Relaxed point defects in PdSnSe3 (C2/m)

Each is one defect in a periodic cell, named by the atoms that it adds and removes. Nearby atoms may have rearranged, and its site needn't be the most stable one. Unless it was free, the lattice is the bulk crystal's, which may come from another functional.

One Se vacancy (Pd10Se29Sn10, charge -2), relaxed in r2SCAN+rVV10:
49
Lattice="-2.7418 0 9.2064 7.6729 -9.3849 -0.0567 7.6729 9.3849 -0.0567" pbc="T T T"
Se 13.453 -0.005 -0.081
Se 9.734 5.598 -0.066
Se 5.624 -5.648 -0.014
Se 5.643 5.638 -0.023
Sn 5.729 -3.741 1.646
Sn 5.77 3.726 1.626
Sn 5.839 -7.513 1.685
Sn 5.799 -0.013 1.664
Sn 5.82 7.502 1.686
Se 8.105 -3.717 2.623
Se 8.163 0.007 2.635
Se 8.134 3.721 2.627
Se 8.209 -7.51 2.654
Se 8.186 7.515 2.653
Se 11.488 -1.867 3.231
Se 3.773 -3.761 3.312
Se 3.811 -0.008 3.283
Se 11.524 1.882 3.257
Se 3.812 3.734 3.272
Pd 8.208 -5.606 4.226
Pd 8.209 -1.864 4.248
Pd 8.207 5.617 4.228
Pd 0.535 0.006 4.317
Pd 8.22 1.875 4.252
Pd 4.413 -5.624 4.831
Pd 4.37 -1.883 4.813
Pd 12.068 0.003 4.762
Pd 4.389 1.871 4.8
Pd 4.361 5.628 4.789
Se 8.782 -3.733 5.756
Se 0.986 -1.906 5.846
Se 8.847 0.004 5.765
Se 1.051 1.926 5.825
Se 8.785 3.758 5.759
Se 4.586 -7.5 6.428
Se 4.442 -3.739 6.428
Se 4.47 0.005 6.406
Se 4.438 3.751 6.401
Se 4.493 7.485 6.394
Sn 6.816 -3.805 7.41
Sn 6.847 0.001 7.375
Sn 6.804 3.829 7.404
Sn -0.876 -1.575 7.744
Sn -0.745 1.567 7.765
Se 6.993 1.889 9.041
Se 7.009 -5.588 9.128
Se 7.011 -1.87 9.051
Se 2.783 -1.852 9.163
Se 2.739 1.822 9.164

One Se vacancy (Pd10Se29Sn10, charge -1, atomic moments summing to 0.7 μB), relaxed in r2SCAN+rVV10:
49
Lattice="-2.7418 0 9.2064 7.6729 -9.3849 -0.0567 7.6729 9.3849 -0.0567" pbc="T T T"
Se 13.42 -0.008 -0.092
Se 5.596 -5.624 -0.016
Se 5.549 -1.856 -0.013
Se 5.538 1.82 -0.018
Se 5.595 5.613 -0.03
Sn 5.775 3.729 1.64
Sn 5.81 -7.507 1.662
Sn 5.758 -3.745 1.667
Sn 5.834 -0.015 1.692
Sn 5.809 7.489 1.659
Se 8.184 -7.506 2.627
Se 8.136 -3.732 2.639
Se 8.146 3.736 2.626
Se 8.183 7.513 2.619
Se 8.201 0.004 2.658
Se 11.486 -1.898 3.214
Se 11.491 1.878 3.225
Se 3.79 -3.759 3.314
Se 3.841 -0.013 3.307
Se 3.821 3.722 3.296
Pd 8.213 -5.62 4.229
Pd 8.21 5.633 4.219
Pd 8.216 -1.87 4.264
Pd 0.57 0.004 4.284
Pd 8.217 1.886 4.26
Pd 12.018 -0.01 4.736
Pd 4.396 -5.638 4.813
Pd 4.387 -1.892 4.833
Pd 4.402 1.867 4.827
Pd 4.38 5.621 4.797
Se 8.773 -3.755 5.768
Se 1.074 -1.885 5.805
Se 8.8 0.015 5.783
Se 1.095 1.899 5.802
Se 8.764 3.783 5.766
Se 4.502 -7.522 6.397
Se 4.444 -3.769 6.429
Se 4.462 -0.005 6.433
Se 4.439 3.759 6.421
Se 4.468 7.5 6.385
Sn 6.811 -3.853 7.43
Sn 6.826 0.002 7.428
Sn 6.799 3.871 7.433
Sn -0.857 -1.535 7.56
Sn -0.813 1.535 7.566
Se 6.988 -5.755 9.07
Se 7.003 -1.911 9.078
Se 6.989 1.926 9.074
Se 6.975 5.769 9.085

One Se vacancy (Pd10Se29Sn10), loosely relaxed in r2SCAN+rVV10:
49
Lattice="-2.7418 0 9.2064 7.6729 -9.3849 -0.0567 7.6729 9.3849 -0.0567" pbc="T T T"
Se 5.54 -1.889 0.001
Se 13.187 -0.009 0.007
Se 5.557 1.88 0.016
Se 5.451 -5.648 0.101
Se 5.448 5.641 0.105
Sn 5.852 -3.734 1.704
Sn 5.87 -0.011 1.652
Sn 5.83 3.734 1.721
Sn 5.786 -7.539 1.753
Sn 5.774 7.529 1.758
Se 8.241 -3.777 2.613
Se 8.232 0.009 2.628
Se 8.22 3.782 2.627
Se 8.186 -7.509 2.669
Se 8.176 7.524 2.669
Se 11.46 -1.913 3.322
Se 11.482 1.892 3.324
Se 3.95 -0.021 3.383
Se 3.93 -3.604 3.457
Se 3.902 3.571 3.472
Pd 8.238 -1.873 4.215
Pd 8.237 1.887 4.229
Pd 8.281 -5.622 4.259
Pd 0.579 0.011 4.336
Pd 8.28 5.645 4.255
Pd 12.026 -0.01 4.828
Pd 4.389 -5.579 4.873
Pd 4.612 -1.729 4.949
Pd 4.376 5.556 4.877
Pd 4.616 1.695 4.955
Se 8.812 -3.728 5.773
Se 8.539 -0.001 5.777
Se 8.829 3.77 5.766
Se 1.156 -1.864 5.851
Se 1.147 1.895 5.856
Se 4.442 -7.488 6.463
Se 4.515 -3.692 6.476
Se 4.519 3.663 6.468
Se 4.443 7.48 6.459
Sn 6.096 0.015 6.776
Sn 6.821 -7.487 7.425
Sn 6.884 3.724 7.447
Sn 6.824 7.504 7.41
Sn 6.874 -3.692 7.464
Se 6.749 -1.585 8.794
Se 6.864 1.607 8.753
Se 6.987 -5.607 9.117
Se -0.663 0.005 9.147
Se 6.947 5.631 9.109

One Se vacancy (Pd10Se29Sn10), relaxed in HSE06:
49
Lattice="-2.7418 0 9.2064 7.6729 -9.3849 -0.0567 7.6729 9.3849 -0.0567" pbc="T T T"
Se 5.571 -5.601 0.028
Se 13.389 -0.006 -0.045
Se 5.556 5.597 0.015
Se 5.562 -1.858 0.078
Se 5.568 1.839 0.073
Sn 5.804 -7.492 1.671
Sn 5.79 -3.754 1.715
Sn 5.862 -0.008 1.749
Sn 5.795 3.75 1.697
Sn 5.81 7.481 1.667
Se 8.16 -7.487 2.621
Se 8.165 7.506 2.616
Se 8.147 -3.744 2.68
Se 8.21 0.004 2.704
Se 8.151 3.757 2.662
Se 11.525 -1.916 3.227
Se 11.512 1.885 3.225
Se 3.851 -3.753 3.358
Se 3.908 -0.005 3.376
Se 3.877 3.732 3.366
Pd 8.193 -5.632 4.247
Pd 0.577 0.01 4.244
Pd 8.188 5.653 4.235
Pd 8.19 -1.875 4.291
Pd 8.188 1.896 4.283
Pd 12 -0.013 4.721
Pd 4.413 -5.65 4.826
Pd 4.424 5.634 4.834
Pd 4.428 -1.891 4.878
Pd 4.436 1.875 4.887
Se 8.723 -3.779 5.779
Se 1.09 -1.842 5.774
Se 8.718 0.018 5.796
Se 1.092 1.858 5.778
Se 8.711 3.804 5.773
Se 4.441 -7.554 6.381
Se 4.456 -3.798 6.44
Se 4.438 7.539 6.391
Se 4.463 -0.009 6.471
Se 4.456 3.787 6.454
Sn 6.795 -3.92 7.44
Sn -0.877 -1.475 7.378
Sn -0.877 1.497 7.367
Sn 6.798 0.008 7.469
Sn 6.793 3.939 7.452
Se 6.972 -5.945 8.988
Se 6.99 5.969 9.002
Se 6.996 -1.961 9.061
Se 6.996 1.977 9.066

One Se vacancy (Pd10Se29Sn10, charge -1, atomic moments summing to 0.7 μB), loosely relaxed in HSE06:
49
Lattice="-2.7418 0 9.2064 7.6729 -9.3849 -0.0567 7.6729 9.3849 -0.0567" pbc="T T T"
Se 13.406 -0.004 -0.053
Se 5.591 -5.624 0.007
Se 5.542 -1.865 0.038
Se 5.539 1.844 0.021
Se 5.591 5.61 0
Sn 5.828 -7.494 1.673
Sn 5.771 -3.762 1.683
Sn 5.837 -0.003 1.701
Sn 5.784 3.742 1.666
Sn 5.824 7.484 1.668
Se 8.174 -7.491 2.638
Se 8.126 -3.73 2.647
Se 8.135 3.738 2.64
Se 8.169 7.503 2.632
Se 8.179 0.004 2.664
Se 11.539 -1.9 3.233
Se 11.547 1.88 3.244
Se 3.836 -3.762 3.33
Se 3.883 -0.01 3.319
Se 3.852 3.731 3.315
Pd 8.184 -5.615 4.235
Pd 8.185 5.63 4.228
Pd 8.198 -1.869 4.257
Pd 0.546 0.006 4.266
Pd 8.197 1.883 4.255
Pd 12.048 -0.012 4.741
Pd 4.431 -5.641 4.823
Pd 4.402 -1.892 4.834
Pd 4.413 1.87 4.83
Pd 4.414 5.621 4.808
Se 8.734 -3.751 5.756
Se 1.028 -1.875 5.787
Se 8.758 0.01 5.768
Se 1.053 1.89 5.78
Se 8.727 3.773 5.753
Se 4.504 -7.53 6.392
Se 4.454 -3.769 6.42
Se 4.469 -0.006 6.42
Se 4.449 3.755 6.415
Se 4.466 7.502 6.382
Sn 6.799 -3.87 7.412
Sn 6.81 0.005 7.403
Sn 6.789 3.873 7.413
Sn -0.873 -1.547 7.547
Sn -0.825 1.548 7.552
Se 6.996 -5.754 9.047
Se 7.007 -1.917 9.016
Se 6.998 1.928 9.021
Se 6.988 5.76 9.05

One Se vacancy (Pd10Se29Sn10, charge -2), relaxed in HSE06:
49
Lattice="-2.7418 0 9.2064 7.6729 -9.3849 -0.0567 7.6729 9.3849 -0.0567" pbc="T T T"
Se 5.619 -5.642 0.025
Se 5.51 -1.854 -0.002
Se 13.432 -0.004 -0.047
Se 5.497 1.838 -0.008
Se 5.634 5.639 0.019
Sn 5.78 3.732 1.648
Sn 5.863 -7.51 1.697
Sn 5.748 -3.74 1.665
Sn 5.804 -0.004 1.673
Sn 5.839 7.506 1.7
Se 8.101 -3.711 2.623
Se 8.146 0.008 2.635
Se 8.124 3.725 2.634
Se 8.205 -7.498 2.662
Se 8.179 7.509 2.67
Se 3.824 -3.762 3.322
Se 11.543 -1.874 3.255
Se 3.853 -0.011 3.293
Se 11.587 1.878 3.277
Se 3.843 3.728 3.282
Pd 8.188 -5.599 4.223
Pd 8.188 -1.862 4.235
Pd 8.196 1.877 4.238
Pd 8.179 5.617 4.235
Pd 0.527 0.011 4.308
Pd 4.442 -5.629 4.835
Pd 4.384 -1.887 4.818
Pd 12.096 -0.005 4.778
Pd 4.394 1.87 4.802
Pd 4.391 5.617 4.794
Se 8.735 -3.725 5.742
Se 8.787 0.007 5.744
Se 8.739 3.749 5.745
Se 0.946 -1.9 5.827
Se 1.022 1.931 5.798
Se 4.593 -7.501 6.422
Se 4.445 -3.741 6.419
Se 4.468 0.002 6.397
Se 4.443 3.74 6.396
Se 4.482 7.469 6.386
Sn 6.798 -3.803 7.394
Sn 6.821 0.003 7.354
Sn 6.788 3.822 7.387
Sn -0.896 -1.593 7.745
Sn -0.743 1.585 7.766
Se 7.015 -1.865 9.003
Se 7.007 1.884 8.994
Se 7.016 -5.566 9.101
Se 7.006 5.576 9.105

One Pd vacancy (Pd11Se36Sn12), relaxed in r2SCAN+rVV10:
59
Lattice="0 11.2619 0 -4.9311 -5.6309 -9.1497 -5.4836 11.2619 18.4128" pbc="T T T"
Se -4.378 0 -6.479
Se -4.438 -3.78 -6.262
Se -4.438 3.78 -6.262
Pd -4.319 -1.816 -4.839
Pd -4.319 1.816 -4.839
Se -3.878 3.765 -3.439
Se -3.878 7.497 -3.439
Se -3.771 0 -3.27
Sn -5.812 3.743 -1.76
Sn -5.812 7.519 -1.76
Sn -5.805 0 -1.711
Se -5.554 5.631 -0.099
Se -5.615 1.891 -0.049
Se -5.615 9.371 -0.049
Se -2.045 3.733 0.062
Se -2.045 7.529 0.062
Se -1.999 11.262 0.112
Sn -1.826 5.631 1.714
Sn -1.821 1.888 1.783
Sn -1.821 9.374 1.783
Se -7.129 3.753 2.813
Se -7.129 7.508 2.813
Se -7.163 11.262 2.816
Se -3.833 5.631 3.317
Se -3.869 9.384 3.328
Se -3.869 13.14 3.328
Pd -7.102 5.631 4.417
Pd -7.119 9.384 4.42
Pd -7.119 13.139 4.42
Pd -3.32 3.753 4.851
Pd -3.32 7.509 4.851
Pd -3.35 11.262 4.858
Se -6.579 3.753 5.946
Se -6.579 7.509 5.946
Se -6.61 11.262 5.957
Se -3.244 5.631 6.449
Se -3.272 9.384 6.456
Se -3.272 13.14 6.456
Sn -8.577 7.507 7.556
Sn -8.602 11.262 7.579
Sn -8.577 15.017 7.556
Se -8.353 5.631 9.234
Se -8.369 9.374 9.246
Se -8.369 13.15 9.246
Se -4.79 7.507 9.292
Se -4.764 11.262 9.286
Se -4.79 15.017 9.292
Sn -4.56 9.386 10.964
Sn -4.56 13.138 10.964
Sn -4.594 16.893 10.969
Se -6.559 9.386 12.571
Se -6.559 13.138 12.571
Se -6.584 16.893 12.582
Pd -6.034 11.262 14.101
Pd -6.049 15.017 14.107
Pd -6.049 18.769 14.107
Se -6.008 13.137 15.706
Se -6.028 16.893 15.712
Se -6.008 20.649 15.706
